Relaxed surfaces of RaHfO3 (Pm-3m)

Miller indices refer to the conventional cell with roughly a = 4.2 Å. A slab's termination, or an adsorbate's site, needn't be the most stable one. Unless it was free, the lattice is the bulk crystal's, which may come from another functional.

A (100) slab (4 Hf, 12 O and 4 Ra atoms), relaxed in r2SCAN with the first 10 atoms held:
20
Lattice="4.2179 0 0 0 4.2179 0 0 0 30.6826" pbc="T T F"
Ra 0 0 12.178
O 2.109 2.109 12.178
O 2.109 0 14.287
O 0 2.109 14.287
Hf 2.109 2.109 14.287
Ra 0 0 16.396
O 2.109 2.109 16.396
O 2.109 0 18.505
O 0 2.109 18.505
Hf 2.109 2.109 18.505
Ra 0 0 8.021
O 2.109 2.109 7.986
O 2.109 0 10.028
O 0 2.109 10.028
Hf 2.109 2.109 10.019
O 2.109 2.109 20.633
Ra 0 0 20.704
Hf 2.109 2.109 22.612
O 2.109 0 22.678
O 0 2.109 22.678

A (100) slab (8 Hf, 24 O and 8 Ra atoms), relaxed in r2SCAN:
40
Lattice="4.2179 0 0 0 8.4358 0 0 0 32.7916" pbc="T T F"
O 2.109 6.616 8.011
Ra 0 8.138 8.018
O 0 2.051 9.912
Hf 2.109 6.194 9.914
O 2.109 0.095 9.968
O 2.109 4.179 10.13
O 0 6.411 10.093
Hf 2.109 2.13 10.221
Ra 0 4.285 12.143
Ra 0 8.361 12.132
O 2.109 2.095 12.164
O 2.109 6.352 12.19
Hf 2.109 6.332 14.249
O 2.109 0.008 14.292
O 0 2.118 14.263
Hf 2.109 2.11 14.331
O 2.109 4.217 14.277
O 0 6.327 14.299
Ra 0 0.003 16.397
O 2.109 2.114 16.385
Ra 0 4.221 16.394
O 2.109 6.331 16.407
O 2.109 0 18.515
O 0 2.109 18.493
Hf 2.109 2.114 18.543
O 2.109 4.226 18.499
O 0 6.336 18.528
Hf 2.109 6.328 18.461
Ra 0 0.067 20.649
O 2.109 2.135 20.602
O 2.109 6.313 20.627
Ra 0 4.143 20.66
Hf 2.109 6.348 22.57
O 0 2.193 22.698
O 2.109 8.397 22.662
O 2.109 4.313 22.824
Hf 2.109 1.976 22.878
O 0 6.269 22.88
O 2.109 2.398 24.78
Ra 0 3.92 24.774

A (110) slab (5 Hf, 15 O and 5 Ra atoms), relaxed in r2SCAN:
25
Lattice="4.2179 0 0 0 5.965 0 0 0 30.8325" pbc="T T F"
O 2.109 1.639 8.305
Ra 0 2.978 9.209
O 0 5.84 9.445
Hf 2.109 0.185 9.555
O 2.109 4.327 10.814
O 2.109 1.371 11.093
O 0 2.963 12.424
Hf 2.109 3.025 12.414
Ra 0 5.955 12.466
O 2.109 1.502 13.948
O 2.109 4.49 13.894
Hf 2.109 0.041 15.416
Ra 0 2.992 15.416
O 0 5.946 15.416
O 2.109 1.502 16.885
O 2.109 4.49 16.938
O 0 2.963 18.408
Hf 2.109 3.025 18.419
Ra 0 5.955 18.366
O 2.109 1.371 19.739
O 2.109 4.327 20.018
Hf 2.109 0.185 21.277
O 0 5.84 21.387
Ra 0 2.978 21.624
O 2.109 1.639 22.528

A (211) slab (6 Hf, 18 O and 6 Ra atoms), relaxed in r2SCAN:
30
Lattice="5.965 0 0 0 7.3056 0 0 0 26.2517" pbc="T T F"
O 5.863 7.131 7.637
Ra 5.857 2.209 8.546
O 2.893 2.198 8.989
Hf 5.864 5.954 9.098
O 1.435 4.82 9.568
O 4.326 4.824 9.569
Hf 2.881 3.536 10.376
O 5.864 0.008 10.525
Ra 2.881 0.001 10.562
O 1.377 2.434 11.421
O 4.388 2.437 11.424
Hf 5.864 1.275 12.32
O 2.883 4.88 12.254
Ra 5.864 4.803 12.356
O 1.391 0 13.126
O 4.374 0 13.126
Ra 2.882 2.503 13.896
Hf 2.882 6.031 13.932
O 5.865 2.425 13.998
O 1.405 4.869 14.827
O 4.36 4.871 14.831
O 2.882 7.297 15.727
Ra 5.864 7.305 15.689
Hf 5.864 3.769 15.876
O 1.343 2.481 16.682
O 4.417 2.486 16.684
Hf 2.881 1.352 17.153
O 5.875 5.108 17.263
Ra 2.874 5.096 17.705
O 2.88 0.175 18.614

A (210) slab (12 Hf, 36 O and 12 Ra atoms), relaxed in r2SCAN:
60
Lattice="8.4358 0 0 0 9.4315 0 0 0 27.2378" pbc="T T F"
O 1.99 0.778 8.083
Ra 0.022 5.463 8.123
O 8.167 8.307 8.516
O 4.313 8.554 8.703
O 6.519 3.73 9
O 1.926 3.844 8.979
Hf 2.282 8.567 8.981
Hf 6.29 8.3 9.152
Ra 4.055 2.225 9.257
Ra 0.109 1.889 9.702
O 1.95 6.613 9.737
O 6.343 6.568 9.94
O 6.38 0.02 10.693
Hf 2.138 4.748 10.721
Hf 6.306 4.595 10.769
O 4.215 4.674 10.837
O 2.159 9.343 10.774
O 8.429 4.78 10.872
O 2.114 2.81 11.665
O 6.342 2.813 11.779
Ra 0.054 7.496 11.814
Ra 4.215 7.479 11.854
O 0.022 0.903 12.598
O 4.241 0.894 12.653
Hf 2.148 0.996 12.655
Hf 6.332 0.962 12.655
O 2.145 5.727 12.708
O 6.318 5.65 12.75
Ra 0.012 3.781 13.608
Ra 4.23 3.764 13.63
O 6.343 8.471 13.578
O 2.125 8.505 13.66
O 6.363 1.818 14.53
O 2.1 1.895 14.488
Hf 6.366 6.549 14.583
Hf 2.114 6.583 14.583
O 4.24 6.642 14.639
O 0.023 6.651 14.585
Ra 4.272 0.049 15.423
Ra 8.433 0.066 15.384
O 2.124 4.732 15.459
O 6.332 4.736 15.573
O 4.212 2.765 16.366
O 8.433 2.871 16.401
Hf 6.356 2.798 16.517
Hf 2.088 2.95 16.469
O 2.162 7.526 16.544
O 6.377 7.634 16.464
O 2.125 0.977 17.298
O 6.168 0.932 17.501
Ra 4.326 5.656 17.535
Ra 8.273 5.32 17.981
Hf 2.073 8.676 18.086
O 2.301 3.815 18.238
O 6.144 3.701 18.259
Hf 6.5 8.409 18.256
O 0.095 8.422 18.535
O 3.95 8.67 18.721
Ra 4.24 2.082 19.115
O 6.208 6.767 19.155

A (100) slab (16 Hf, 48 O and 16 Ra atoms), relaxed in r2SCAN:
80
Lattice="5.965 0 0 0 11.93 0 0 0 32.7916" pbc="T T F"
Ra 0 0.077 8.016
O 2.982 0.267 7.978
O 0 2.715 7.978
Ra 2.982 2.906 8.016
Hf 0 3.062 9.914
Hf 2.982 11.851 9.914
O 1.574 4.48 9.955
O 4.391 4.48 9.955
O 1.409 10.433 9.955
O 4.556 10.433 9.955
O 1.491 1.491 10.089
O 4.474 1.491 10.089
O 1.491 7.456 10.127
O 4.474 7.456 10.127
Hf 2.982 6.024 10.233
Hf 0 8.888 10.233
Ra 0 0.068 12.102
Ra 2.982 2.914 12.102
O 0 3.05 12.174
Ra 0 5.913 12.165
O 2.982 5.935 12.176
O 0 8.977 12.176
Ra 2.982 9 12.165
O 2.982 11.862 12.174
Hf 0 2.987 14.231
Hf 2.982 11.925 14.231
O 1.491 1.491 14.265
O 4.474 1.491 14.265
O 1.494 4.484 14.303
O 4.471 4.484 14.303
Hf 2.982 5.963 14.348
O 1.491 7.456 14.256
O 4.474 7.456 14.256
Hf 0 8.949 14.348
O 1.489 10.429 14.303
O 4.476 10.429 14.303
Ra 0 0.001 16.368
O 2.982 0.021 16.394
O 0 2.962 16.394
Ra 2.982 2.982 16.368
Ra 0 5.966 16.424
O 2.982 5.986 16.398
O 0 8.927 16.398
Ra 2.982 8.947 16.424
Hf 0 2.984 18.444
Hf 2.982 11.928 18.444
O 1.491 1.491 18.535
O 4.474 1.491 18.535
O 1.489 4.464 18.488
O 4.476 4.464 18.488
O 1.491 7.456 18.527
O 4.474 7.456 18.527
O 1.494 10.449 18.488
O 4.471 10.449 18.488
Hf 2.982 5.96 18.561
Hf 0 8.952 18.561
O 0 3.012 20.616
Ra 2.982 3.035 20.627
O 2.982 5.897 20.618
O 0 9.015 20.618
Ra 0 11.878 20.627
O 2.982 11.9 20.616
Ra 0 6.033 20.69
Ra 2.982 8.879 20.69
Hf 2.982 0.059 22.559
Hf 0 2.923 22.559
O 1.491 1.491 22.664
O 4.474 1.491 22.664
O 1.491 7.456 22.702
O 4.474 7.456 22.702
O 1.409 4.468 22.836
O 4.556 4.468 22.836
O 1.574 10.445 22.836
O 4.391 10.445 22.836
Hf 2.982 5.886 22.877
Hf 0 9.027 22.877
Ra 0 6.042 24.776
O 2.982 6.232 24.814
O 0 8.68 24.814
Ra 2.982 8.871 24.776
